Relaxed structures from a DFT study of the gas-phase reaction HF + cyclo[CH2SiH2CH2SiH2] → CH3SiH2CH2SiH2F; second reactant: a molecular model of a carbosilane ring of two Si, surface modeled: a low-k organosilicate

They can include metastable forms and fragments. Learned potentials proposed many of the starting structures.

A free molecule (2 C, 1 F, 9 H and 2 Si atoms, singlet), relaxed in ωB97X-D3(BJ):
14
pbc="F F F"
C -0.975 1.631 0.711
H -0.214 2.102 1.353
H -1.476 0.845 1.297
H -1.72 2.398 0.448
Si -0.19 0.913 -0.822
H -1.226 0.277 -1.685
H 0.458 1.993 -1.618
C 1.094 -0.384 -0.383
H 1.682 -0.621 -1.288
H 1.794 0.031 0.361
Si 0.383 -1.973 0.235
H -0.403 -2.649 -0.827
H 1.42 -2.896 0.76
F -0.626 -1.669 1.457
